Relaxed structures from a DFT study of Mg on Ga's site at the inversion domain boundary of the type IDB* on (10-10) in GaN (P63mc)

They can include metastable forms and reference structures, such as a clean host or a free molecule. Learned potentials proposed many of the starting structures, and made any amorphous part.

A guest at one site (Ga143MgN144, charge -1), relaxed in r2SCAN:
288
Lattice="9.551 0 0 0 10.3685 0 0 0 33.1744" pbc="T T T"
N 3.192 3.202 0.864
N 6.368 3.196 0.868
N 9.543 3.202 0.864
Ga 3.185 5.148 0.877
Ga 6.368 5.149 0.882
Ga 9.55 5.148 0.877
N 0 8.379 0.866
N 3.184 8.379 0.866
N 6.368 8.38 0.869
Ga 0.013 10.341 0.87
Ga 3.172 10.341 0.87
Ga 6.368 10.335 0.882
N 1.592 0.632 1.698
N 4.775 0.601 1.788
N 7.96 0.601 1.788
Ga 1.592 2.544 1.782
Ga 4.774 2.553 1.794
Ga 7.961 2.553 1.794
N 1.592 5.774 1.782
N 4.777 5.792 1.791
N 7.959 5.792 1.791
Ga 1.592 7.738 1.808
Ga 4.772 7.748 1.795
Ga 7.963 7.748 1.795
N 1.592 3.189 3.63
N 4.782 3.203 3.626
N 7.953 3.203 3.626
Ga 1.592 5.147 3.634
Ga 4.777 5.149 3.635
Ga 7.958 5.149 3.635
N 1.592 8.303 3.629
N 4.776 8.378 3.631
N 7.959 8.378 3.631
Mg 1.592 10.35 3.63
Ga 4.766 10.342 3.648
Ga 7.969 10.342 3.648
Ga 3.192 2.538 4.546
Ga 6.368 2.543 4.536
Ga 9.543 2.538 4.546
Ga 0.014 7.732 4.532
Ga 3.17 7.732 4.532
Ga 6.368 7.74 4.537
N 3.254 0.63 4.598
N 6.368 0.598 4.552
N 9.481 0.631 4.598
N 3.191 5.772 4.557
N 6.368 5.789 4.554
N 9.544 5.772 4.557
N -0.001 3.207 6.399
N 3.185 3.207 6.399
N 6.368 3.198 6.388
Ga -0.001 5.145 6.397
Ga 3.185 5.145 6.397
Ga 6.368 5.144 6.395
N 3.187 8.386 6.388
N 6.368 8.388 6.387
N 9.549 8.386 6.388
Ga 3.194 10.339 6.387
Ga 6.368 10.336 6.395
Ga 9.541 10.339 6.387
N 1.592 0.585 7.29
N 4.784 0.583 7.309
N 7.951 0.583 7.309
Ga 1.592 2.564 7.265
Ga 4.775 2.561 7.268
Ga 7.961 2.561 7.268
N 1.592 5.78 7.283
N 4.778 5.775 7.286
N 7.957 5.775 7.286
Ga 1.592 7.763 7.262
Ga 4.775 7.758 7.264
Ga 7.961 7.758 7.264
Ga 1.592 0.654 9.221
Ga 4.779 0.656 9.233
Ga 7.956 0.656 9.233
N 1.592 2.637 9.226
N 4.777 2.639 9.229
N 7.959 2.639 9.229
Ga 1.592 5.843 9.219
Ga 4.776 5.841 9.221
Ga 7.959 5.841 9.221
N 1.592 7.824 9.223
N 4.776 7.822 9.224
N 7.959 7.822 9.224
N 0.001 0.028 10.126
N 3.183 0.028 10.126
N 6.368 0.026 10.135
Ga 0.001 3.267 10.095
Ga 3.183 3.267 10.095
Ga 6.368 3.268 10.098
N 0.001 5.213 10.119
N 3.183 5.213 10.119
N 6.368 5.213 10.121
Ga 0 8.452 10.094
Ga 3.184 8.452 10.094
Ga 6.368 8.451 10.097
Ga 0.001 0.681 11.954
Ga 3.183 0.681 11.954
Ga 6.368 0.681 11.96
N 0 2.631 11.955
N 3.184 2.631 11.955
N 6.368 2.631 11.957
Ga 0 5.865 11.95
Ga 3.184 5.865 11.95
Ga 6.368 5.865 11.952
N 0 7.815 11.953
N 3.184 7.815 11.953
N 6.368 7.814 11.955
N 1.592 0.038 12.875
N 4.774 0.038 12.876
N 7.961 0.038 12.876
Ga 1.592 3.268 12.862
Ga 4.775 3.268 12.863
Ga 7.96 3.268 12.863
N 1.592 5.223 12.871
N 4.775 5.223 12.872
N 7.96 5.223 12.872
Ga 1.592 8.452 12.861
Ga 4.775 8.452 12.862
Ga 7.96 8.452 12.862
Ga 1.592 0.678 14.705
Ga 4.775 0.678 14.706
Ga 7.96 0.678 14.706
N 1.592 2.632 14.71
N 4.775 2.632 14.71
N 7.96 2.632 14.71
Ga 1.592 5.863 14.703
Ga 4.775 5.863 14.704
Ga 7.96 5.863 14.704
N 1.592 7.816 14.709
N 4.776 7.816 14.709
N 7.96 7.816 14.709
N 0.001 0.039 15.629
N 3.183 0.039 15.629
N 6.368 0.039 15.629
Ga 0 3.27 15.622
Ga 3.184 3.27 15.622
Ga 6.368 3.27 15.622
N 0 5.224 15.627
N 3.184 5.224 15.627
N 6.368 5.224 15.627
Ga 0 8.454 15.622
Ga 3.184 8.454 15.622
Ga 6.368 8.454 15.621
Ga 0 0.678 17.462
Ga 3.184 0.678 17.462
Ga 6.368 0.678 17.462
N 0 2.631 17.465
N 3.184 2.631 17.465
N 6.368 2.631 17.464
Ga 0 5.862 17.461
Ga 3.184 5.862 17.461
Ga 6.368 5.862 17.461
N 0 7.815 17.464
N 3.184 7.815 17.464
N 6.368 7.815 17.464
N 1.592 0.039 18.383
N 4.776 0.039 18.382
N 7.959 0.039 18.382
Ga 1.592 3.27 18.379
Ga 4.776 3.27 18.379
Ga 7.959 3.27 18.379
N 1.592 5.223 18.382
N 4.776 5.223 18.382
N 7.959 5.223 18.382
Ga 1.592 8.454 18.379
Ga 4.776 8.454 18.379
Ga 7.959 8.454 18.379
Ga 1.592 0.675 20.221
Ga 4.776 0.675 20.221
Ga 7.959 0.675 20.221
N 1.592 2.629 20.219
N 4.776 2.629 20.219
N 7.959 2.629 20.219
Ga 1.592 5.859 20.221
Ga 4.776 5.859 20.221
Ga 7.959 5.859 20.221
N 1.592 7.814 20.218
N 4.776 7.814 20.218
N 7.959 7.814 20.218
N 0 0.038 21.137
N 3.184 0.038 21.137
N 6.368 0.038 21.137
Ga 0 3.272 21.131
Ga 3.184 3.272 21.131
Ga 6.368 3.272 21.131
N 0 5.222 21.137
N 3.184 5.222 21.137
N 6.368 5.222 21.137
Ga 0 8.456 21.13
Ga 3.184 8.456 21.13
Ga 6.368 8.456 21.13
Ga 0 0.673 22.986
Ga 3.184 0.673 22.986
Ga 6.368 0.673 22.986
N 0 2.618 22.969
N 3.184 2.618 22.969
N 6.368 2.618 22.969
Ga 0 5.857 22.987
Ga 3.184 5.857 22.987
Ga 6.368 5.857 22.987
N 0 7.802 22.968
N 3.184 7.802 22.968
N 6.368 7.802 22.968
N 1.592 0.044 23.864
N 4.775 0.044 23.863
N 7.96 0.044 23.863
Ga 1.592 3.247 23.86
Ga 4.776 3.247 23.86
Ga 7.96 3.247 23.86
N 1.592 5.229 23.865
N 4.776 5.229 23.865
N 7.96 5.229 23.865
Ga 1.592 8.431 23.86
Ga 4.776 8.431 23.859
Ga 7.96 8.431 23.859
N 1.592 3.18 25.801
N 4.775 3.18 25.801
N 7.96 3.18 25.801
Ga 1.592 5.161 25.816
Ga 4.775 5.161 25.816
Ga 7.96 5.161 25.816
N 1.592 8.364 25.801
N 4.775 8.363 25.8
N 7.96 8.363 25.8
Ga 1.592 10.345 25.815
Ga 4.775 10.345 25.814
Ga 7.96 10.345 25.814
N 0 0.607 26.694
N 3.184 0.607 26.694
N 6.368 0.607 26.69
Ga 0 2.552 26.69
Ga 3.184 2.552 26.69
Ga 6.368 2.552 26.688
N 0 5.791 26.697
N 3.184 5.791 26.697
N 6.368 5.791 26.695
Ga 0 7.736 26.689
Ga 3.184 7.736 26.689
Ga 6.368 7.736 26.687
N 0 3.19 28.529
N 3.184 3.19 28.529
N 6.368 3.191 28.526
Ga 0 5.14 28.547
Ga 3.184 5.14 28.547
Ga 6.368 5.14 28.545
N 0 8.374 28.528
N 3.184 8.374 28.528
N 6.368 8.374 28.526
Ga 0 10.325 28.544
Ga 3.184 10.325 28.544
Ga 6.368 10.324 28.538
N 1.592 0.6 29.443
N 4.779 0.6 29.439
N 7.956 0.6 29.439
N 1.592 5.784 29.448
N 4.776 5.784 29.447
N 7.959 5.784 29.447
Ga 1.592 2.554 29.456
Ga 4.777 2.554 29.454
Ga 7.959 2.554 29.454
Ga 1.592 7.739 29.456
Ga 4.776 7.738 29.454
Ga 7.959 7.738 29.454
N 1.592 3.193 31.287
N 4.777 3.194 31.283
N 7.958 3.194 31.283
Ga 1.592 5.146 31.299
Ga 4.776 5.146 31.298
Ga 7.959 5.146 31.298
N 1.592 8.379 31.284
N 4.778 8.376 31.283
N 7.957 8.376 31.283
Ga 1.592 10.334 31.296
Ga 4.78 10.329 31.29
Ga 7.955 10.329 31.29
N 3.195 0.601 32.183
N 6.368 0.602 32.202
N 9.54 0.601 32.183
Ga 3.186 2.551 32.215
Ga 6.368 2.555 32.214
Ga 9.549 2.551 32.215
N -0.001 5.788 32.202
N 3.185 5.788 32.202
N 6.368 5.786 32.206
Ga 0 7.743 32.216
Ga 3.184 7.743 32.216
Ga 6.368 7.74 32.215

A guest at one site (Ga143MgN144, charge -1), relaxed in r2SCAN:
288
Lattice="9.551 0 0 0 10.3685 0 0 0 33.1744" pbc="T T T"
N 3.254 3.228 0.827
N 9.481 3.228 0.827
N 6.367 3.196 0.874
Ga 3.192 5.139 0.871
Ga 6.367 5.144 0.882
Ga 9.542 5.139 0.871
N 3.19 8.37 0.868
N 6.367 8.387 0.871
N 9.544 8.37 0.868
Ga 0.014 10.334 0.886
Ga 3.169 10.334 0.886
Ga 6.367 10.342 0.88
N 1.592 0.531 1.795
N 4.776 0.605 1.793
N 7.959 0.605 1.793
Mg 1.592 2.577 1.796
Ga 4.766 2.567 1.777
Ga 7.968 2.567 1.777
N 1.592 5.784 1.795
N 4.781 5.798 1.798
N 7.953 5.798 1.798
Ga 1.592 7.741 1.792
Ga 4.777 7.743 1.79
Ga 7.958 7.743 1.79
N 4.775 3.196 3.637
N 7.959 3.196 3.637
Ga 1.592 5.14 3.644
Ga 4.774 5.149 3.631
Ga 7.961 5.149 3.631
N 1.592 8.369 3.643
N 4.776 8.387 3.634
N 7.958 8.387 3.634
Ga 1.592 10.334 3.617
Ga 4.772 10.344 3.63
Ga 7.962 10.344 3.63
N 1.592 3.227 3.729
Ga 0.012 2.562 4.548
Ga 3.171 2.562 4.548
Ga 6.367 2.555 4.535
Ga 3.185 7.737 4.54
Ga 6.367 7.738 4.536
Ga 9.55 7.737 4.54
N -0.001 0.603 4.559
N 3.184 0.603 4.559
N 6.367 0.604 4.557
N 3.192 5.795 4.56
N 6.367 5.788 4.556
N 9.543 5.795 4.56
N 3.194 3.203 6.414
N 6.367 3.202 6.393
N 9.54 3.203 6.414
Ga 3.185 5.144 6.393
Ga 6.367 5.147 6.393
Ga 9.549 5.144 6.393
N 3.185 8.389 6.393
N 6.367 8.387 6.389
N 9.55 8.389 6.393
Ga 0 10.335 6.392
Ga 3.184 10.335 6.392
Ga 6.367 10.332 6.393
N 1.592 0.591 7.287
N 4.777 0.587 7.289
N 7.957 0.587 7.289
Ga 1.592 2.575 7.269
Ga 4.78 2.57 7.276
Ga 7.955 2.57 7.276
N 1.592 5.774 7.283
N 4.777 5.776 7.286
N 7.957 5.776 7.286
Ga 1.592 7.755 7.265
Ga 4.776 7.755 7.267
Ga 7.959 7.755 7.267
Ga 1.592 0.655 9.222
Ga 4.776 0.651 9.225
Ga 7.958 0.651 9.225
N 1.592 2.634 9.229
N 4.778 2.632 9.233
N 7.956 2.632 9.233
Ga 1.592 5.837 9.22
Ga 4.776 5.838 9.222
Ga 7.958 5.838 9.222
N 1.592 7.819 9.223
N 4.776 7.82 9.224
N 7.959 7.82 9.224
N 0.001 0.024 10.12
N 3.183 0.024 10.12
N 6.367 0.023 10.123
Ga -0.001 3.263 10.098
Ga 3.184 3.263 10.098
Ga 6.367 3.263 10.103
N 0 5.209 10.118
N 3.184 5.209 10.118
N 6.367 5.209 10.12
Ga 0 8.448 10.096
Ga 3.183 8.448 10.096
Ga 6.367 8.447 10.098
Ga 0 0.678 11.952
Ga 3.183 0.678 11.952
Ga 6.367 0.677 11.954
N 0 2.628 11.954
N 3.184 2.628 11.954
N 6.367 2.627 11.958
Ga 0 5.862 11.951
Ga 3.183 5.862 11.951
Ga 6.367 5.862 11.953
N 0 7.812 11.952
N 3.183 7.812 11.952
N 6.367 7.811 11.953
N 1.592 0.035 12.871
N 4.775 0.035 12.871
N 7.959 0.035 12.871
Ga 1.592 3.265 12.863
Ga 4.775 3.265 12.864
Ga 7.96 3.265 12.864
N 1.592 5.219 12.87
N 4.775 5.219 12.871
N 7.959 5.219 12.871
Ga 1.592 8.449 12.862
Ga 4.775 8.449 12.862
Ga 7.959 8.449 12.862
Ga 1.592 0.676 14.704
Ga 4.775 0.675 14.705
Ga 7.959 0.675 14.705
N 1.592 2.629 14.708
N 4.775 2.629 14.709
N 7.959 2.629 14.709
Ga 1.592 5.86 14.704
Ga 4.775 5.86 14.704
Ga 7.959 5.86 14.704
N 1.592 7.813 14.707
N 4.775 7.813 14.708
N 7.959 7.813 14.708
N 0 0.036 15.626
N 3.183 0.036 15.626
N 6.367 0.037 15.626
Ga 0 3.267 15.623
Ga 3.183 3.267 15.623
Ga 6.367 3.267 15.622
N 0 5.221 15.625
N 3.183 5.221 15.625
N 6.367 5.221 15.625
Ga 0 8.452 15.622
Ga 3.183 8.452 15.622
Ga 6.367 8.452 15.622
Ga 0 0.675 17.462
Ga 3.183 0.675 17.462
Ga 6.367 0.675 17.462
N 0 2.629 17.463
N 3.183 2.629 17.463
N 6.367 2.629 17.463
Ga 0 5.86 17.461
Ga 3.183 5.86 17.461
Ga 6.367 5.86 17.461
N 0 7.813 17.462
N 3.183 7.813 17.462
N 6.367 7.813 17.462
N 1.592 0.037 18.38
N 4.775 0.037 18.38
N 7.959 0.037 18.38
Ga 1.592 3.268 18.379
Ga 4.775 3.268 18.379
Ga 7.959 3.268 18.379
N 1.592 5.221 18.38
N 4.775 5.221 18.38
N 7.959 5.221 18.38
Ga 1.592 8.452 18.379
Ga 4.775 8.452 18.379
Ga 7.959 8.452 18.379
Ga 1.592 0.673 20.221
Ga 4.775 0.673 20.222
Ga 7.959 0.673 20.222
N 1.592 2.628 20.216
N 4.775 2.628 20.217
N 7.959 2.628 20.217
Ga 1.592 5.858 20.221
Ga 4.775 5.858 20.221
Ga 7.959 5.858 20.221
N 1.592 7.812 20.217
N 4.775 7.812 20.217
N 7.959 7.812 20.217
N 0 0.036 21.135
N 3.183 0.036 21.135
N 6.367 0.036 21.135
Ga 0 3.271 21.13
Ga 3.183 3.271 21.13
Ga 6.367 3.271 21.13
N 0 5.221 21.135
N 3.183 5.221 21.135
N 6.367 5.221 21.135
Ga 0 8.455 21.131
Ga 3.183 8.455 21.131
Ga 6.367 8.455 21.131
Ga 0 0.672 22.987
Ga 3.183 0.672 22.987
Ga 6.367 0.672 22.987
N 0 2.617 22.966
N 3.183 2.617 22.966
N 6.367 2.617 22.966
Ga 0 5.857 22.987
Ga 3.183 5.857 22.987
Ga 6.367 5.857 22.987
N 0 7.802 22.967
N 3.183 7.802 22.967
N 6.367 7.802 22.967
N 1.592 0.043 23.863
N 4.775 0.043 23.863
N 7.959 0.043 23.863
Ga 1.592 3.247 23.859
Ga 4.775 3.247 23.858
Ga 7.96 3.247 23.858
N 1.592 5.228 23.862
N 4.775 5.228 23.862
N 7.959 5.228 23.862
Ga 1.592 8.431 23.861
Ga 4.775 8.431 23.861
Ga 7.959 8.431 23.861
N 1.592 3.179 25.797
N 4.774 3.179 25.795
N 7.96 3.179 25.795
Ga 1.592 5.16 25.816
Ga 4.775 5.16 25.815
Ga 7.959 5.16 25.815
N 1.592 8.364 25.801
N 4.775 8.363 25.8
N 7.959 8.363 25.8
Ga 1.592 10.345 25.817
Ga 4.775 10.345 25.816
Ga 7.96 10.345 25.816
N 0 0.607 26.695
N 3.183 0.607 26.695
N 6.367 0.607 26.693
Ga 0 2.552 26.688
Ga 3.183 2.552 26.688
Ga 6.367 2.552 26.682
N 0 5.792 26.694
N 3.184 5.792 26.694
N 6.367 5.792 26.692
Ga 0 7.736 26.691
Ga 3.183 7.736 26.691
Ga 6.367 7.736 26.689
N 0 3.192 28.523
N 3.183 3.192 28.523
N 6.367 3.192 28.514
Ga 0 5.142 28.547
Ga 3.184 5.142 28.547
Ga 6.367 5.141 28.544
N 0 8.376 28.529
N 3.183 8.376 28.529
N 6.367 8.376 28.526
Ga 0 10.327 28.548
Ga 3.183 10.327 28.548
Ga 6.367 10.325 28.545
N 1.592 0.603 29.447
N 4.776 0.601 29.445
N 7.958 0.601 29.445
Ga 4.779 2.557 29.446
Ga 7.956 2.557 29.446
N 1.592 5.787 29.446
N 4.777 5.788 29.445
N 7.958 5.788 29.445
Ga 1.592 2.558 29.458
Ga 1.592 7.742 29.458
Ga 4.776 7.741 29.456
Ga 7.958 7.741 29.456
N 1.592 3.195 31.282
N 4.784 3.195 31.264
N 7.95 3.196 31.264
Ga 1.592 5.146 31.299
Ga 4.774 5.145 31.297
Ga 7.96 5.145 31.297
N 1.592 8.386 31.286
N 4.778 8.383 31.284
N 7.956 8.383 31.284
Ga 1.592 10.341 31.302
Ga 4.774 10.337 31.3
Ga 7.96 10.337 31.3
N 3.186 0.605 32.206
N 6.367 0.609 32.207
N 9.548 0.605 32.206
Ga 3.194 2.568 32.221
Ga 6.367 2.567 32.213
Ga 9.54 2.568 32.221
N -0.001 5.797 32.197
N 3.184 5.797 32.197
N 6.367 5.789 32.208
Ga 3.184 7.743 32.211
Ga 6.367 7.742 32.214
Ga 9.55 7.743 32.211

A guest at one site (Ga143MgN144, charge -1), relaxed in r2SCAN:
288
Lattice="9.551 0 0 0 10.3685 0 0 0 33.1744" pbc="T T T"
N 0 3.191 0.872
N 3.19 3.205 0.868
N 6.361 3.205 0.868
Ga 0 5.148 0.875
Ga 3.185 5.151 0.876
Ga 6.366 5.151 0.876
N 0 8.306 0.872
N 3.184 8.381 0.874
N 6.367 8.381 0.874
Ga 3.174 10.344 0.889
Ga 6.377 10.343 0.889
Mg 0 10.353 0.871
N 1.662 0.634 1.84
N 4.776 0.602 1.794
N 7.889 0.634 1.84
Ga 1.6 2.544 1.795
Ga 4.776 2.55 1.785
Ga 7.951 2.545 1.795
N 1.599 5.776 1.799
N 4.776 5.793 1.796
N 7.953 5.776 1.799
Ga 1.577 7.739 1.781
Ga 4.776 7.748 1.787
Ga 7.974 7.739 1.781
N 1.593 3.203 3.644
N 4.776 3.195 3.633
N 7.959 3.203 3.645
Ga 1.593 5.15 3.632
Ga 4.776 5.149 3.629
Ga 7.959 5.15 3.632
N 1.595 8.38 3.636
N 4.776 8.383 3.635
N 7.957 8.38 3.636
Ga 1.603 10.344 3.623
Ga 4.776 10.342 3.631
Ga 7.949 10.344 3.623
Ga 0 2.548 4.536
Ga 3.183 2.546 4.538
Ga 6.369 2.546 4.538
Ga 0 7.743 4.533
Ga 3.183 7.739 4.536
Ga 6.369 7.739 4.535
N 0 0.6 4.56
N 3.193 0.6 4.578
N 6.359 0.6 4.578
N 0 5.791 4.556
N 3.187 5.787 4.558
N 6.365 5.787 4.558
N 0 3.201 6.392
N 3.186 3.201 6.393
N 6.366 3.201 6.393
Ga 0 5.145 6.39
Ga 3.185 5.145 6.393
Ga 6.367 5.145 6.393
N 0 8.385 6.391
N 3.185 8.383 6.392
N 6.367 8.383 6.392
Ga 0 10.331 6.391
Ga 3.187 10.329 6.403
Ga 6.365 10.329 6.402
N 1.591 0.587 7.29
N 4.776 0.585 7.3
N 7.96 0.587 7.29
Ga 1.592 2.568 7.267
Ga 4.776 2.566 7.27
Ga 7.959 2.568 7.267
N 1.592 5.772 7.284
N 4.776 5.771 7.287
N 7.96 5.772 7.284
Ga 1.592 7.753 7.265
Ga 4.776 7.751 7.268
Ga 7.96 7.753 7.265
Ga 1.592 0.654 9.225
Ga 4.776 0.655 9.231
Ga 7.96 0.654 9.225
N 1.592 2.636 9.224
N 4.776 2.637 9.227
N 7.959 2.636 9.224
Ga 1.592 5.839 9.221
Ga 4.776 5.838 9.223
Ga 7.96 5.839 9.221
N 1.592 7.82 9.223
N 4.776 7.819 9.224
N 7.96 7.82 9.223
N 0 0.025 10.121
N 3.183 0.025 10.123
N 6.369 0.025 10.123
Ga 0 3.265 10.096
Ga 3.184 3.265 10.097
Ga 6.368 3.265 10.097
N 0 5.21 10.118
N 3.183 5.21 10.119
N 6.368 5.21 10.119
Ga 0 8.449 10.096
Ga 3.184 8.449 10.096
Ga 6.368 8.449 10.096
Ga 0 0.679 11.954
Ga 3.183 0.679 11.955
Ga 6.368 0.679 11.955
N 0 2.629 11.952
N 3.184 2.629 11.953
N 6.368 2.629 11.953
Ga 0 5.863 11.952
Ga 3.184 5.863 11.952
Ga 6.368 5.863 11.952
N 0 7.813 11.951
N 3.184 7.813 11.952
N 6.368 7.813 11.952
N 1.592 0.036 12.871
N 4.776 0.036 12.871
N 7.96 0.036 12.871
Ga 1.592 3.266 12.863
Ga 4.776 3.266 12.863
Ga 7.96 3.266 12.863
N 1.592 5.22 12.869
N 4.776 5.22 12.869
N 7.96 5.22 12.869
Ga 7.96 8.45 12.862
Ga 1.592 8.45 12.862
Ga 4.776 8.45 12.862
Ga 1.592 0.676 14.705
Ga 4.776 0.676 14.705
Ga 7.96 0.676 14.705
N 1.592 2.63 14.707
N 4.776 2.63 14.707
N 7.96 2.63 14.707
Ga 1.592 5.861 14.704
Ga 4.776 5.861 14.704
Ga 7.96 5.861 14.704
N 1.592 7.814 14.707
N 4.776 7.814 14.706
N 7.96 7.814 14.707
N 0 0.037 15.625
N 3.184 0.037 15.625
N 6.368 0.037 15.625
Ga 0 3.268 15.622
Ga 3.184 3.268 15.622
Ga 6.368 3.268 15.622
N 0 5.222 15.624
N 3.184 5.222 15.624
N 6.368 5.222 15.624
Ga 0 8.452 15.622
Ga 3.184 8.452 15.622
Ga 6.368 8.452 15.622
Ga 0 0.676 17.462
Ga 3.184 0.676 17.462
Ga 6.368 0.676 17.462
N 0 2.629 17.462
N 3.184 2.629 17.462
N 6.368 2.629 17.462
Ga 0 5.86 17.462
Ga 3.184 5.86 17.462
Ga 6.368 5.86 17.462
N 0 7.813 17.461
N 3.184 7.813 17.461
N 6.368 7.813 17.461
N 1.592 0.037 18.379
N 4.776 0.037 18.379
N 7.96 0.037 18.379
Ga 1.592 3.268 18.379
Ga 4.776 3.268 18.379
Ga 7.96 3.268 18.379
N 1.592 5.221 18.379
N 4.776 5.221 18.379
N 7.96 5.221 18.379
Ga 1.592 8.452 18.379
Ga 4.776 8.452 18.379
Ga 7.96 8.452 18.379
Ga 1.592 0.673 20.221
Ga 4.776 0.673 20.221
Ga 7.96 0.673 20.221
N 1.592 2.628 20.216
N 4.776 2.628 20.216
N 7.96 2.628 20.216
Ga 1.592 5.857 20.221
Ga 4.776 5.857 20.221
Ga 7.96 5.857 20.221
N 1.592 7.812 20.216
N 4.776 7.812 20.216
N 7.96 7.812 20.216
N 0 0.036 21.133
N 3.184 0.036 21.132
N 6.368 0.036 21.132
Ga 0 3.27 21.132
Ga 3.184 3.27 21.131
Ga 6.368 3.27 21.131
N 0 5.22 21.134
N 3.184 5.22 21.134
N 6.368 5.22 21.134
Ga 0 8.455 21.131
Ga 3.184 8.454 21.13
Ga 6.368 8.454 21.13
Ga 0 0.672 22.987
Ga 3.183 0.672 22.985
Ga 6.368 0.672 22.985
N 0 2.617 22.967
N 3.184 2.617 22.967
N 6.368 2.617 22.967
Ga 0 5.856 22.988
Ga 3.184 5.856 22.987
Ga 6.368 5.856 22.987
N 0 7.801 22.966
N 3.183 7.8 22.965
N 6.368 7.8 22.965
N 1.592 0.042 23.86
N 4.776 0.041 23.856
N 7.959 0.042 23.86
Ga 1.592 3.246 23.862
Ga 4.776 3.246 23.86
Ga 7.96 3.246 23.862
N 1.592 5.227 23.863
N 4.776 5.227 23.861
N 7.96 5.227 23.863
Ga 1.592 8.43 23.86
Ga 4.776 8.429 23.858
Ga 7.96 8.43 23.86
N 1.592 3.18 25.8
N 4.776 3.18 25.798
N 7.96 3.18 25.8
Ga 1.592 5.161 25.817
Ga 4.776 5.16 25.816
Ga 7.96 5.161 25.817
N 1.592 8.364 25.798
N 4.776 8.363 25.796
N 7.959 8.364 25.799
Ga 1.592 10.346 25.815
Ga 4.776 10.345 25.808
Ga 7.959 10.346 25.814
N 0 0.608 26.689
N 3.187 0.608 26.685
N 6.364 0.608 26.685
Ga 0 2.552 26.692
Ga 3.185 2.552 26.689
Ga 6.367 2.552 26.689
N 0 5.792 26.695
N 3.185 5.792 26.694
N 6.367 5.792 26.694
Ga 0 7.738 26.691
Ga 3.185 7.737 26.689
Ga 6.367 7.737 26.689
N 0 3.193 28.529
N 3.185 3.194 28.525
N 6.366 3.194 28.525
Ga 0 5.142 28.548
Ga 3.184 5.143 28.546
Ga 6.367 5.143 28.546
N 0 8.379 28.526
N 3.186 8.375 28.524
N 6.366 8.375 28.524
Ga 0 10.331 28.545
Ga 3.188 10.326 28.538
Ga 6.363 10.326 28.538
N 1.603 0.602 29.425
N 4.776 0.603 29.444
N 7.948 0.602 29.425
N 1.593 5.789 29.445
N 4.776 5.787 29.449
N 7.958 5.789 29.445
Ga 1.594 2.553 29.456
Ga 4.776 2.557 29.455
Ga 7.957 2.554 29.455
Ga 1.592 7.745 29.457
Ga 4.776 7.742 29.456
Ga 7.959 7.745 29.456
N 1.6 3.204 31.281
N 4.776 3.197 31.285
N 7.951 3.204 31.281
Ga 1.593 5.149 31.295
Ga 7.958 5.149 31.295
Ga 4.776 5.15 31.299
N 1.592 8.381 31.283
N 4.776 8.382 31.285
N 7.959 8.381 31.283
Ga 1.58 10.343 31.288
Ga 4.776 10.336 31.3
Ga 7.972 10.342 31.288
N 0 0.635 32.114
N 3.183 0.604 32.205
N 6.368 0.604 32.205
Ga 0 2.546 32.199
Ga 3.182 2.556 32.212
Ga 6.369 2.556 32.212
N 0 5.777 32.198
N 3.185 5.795 32.207
N 6.367 5.795 32.207
Ga 0 7.741 32.227
Ga 3.181 7.751 32.213
Ga 6.371 7.751 32.213
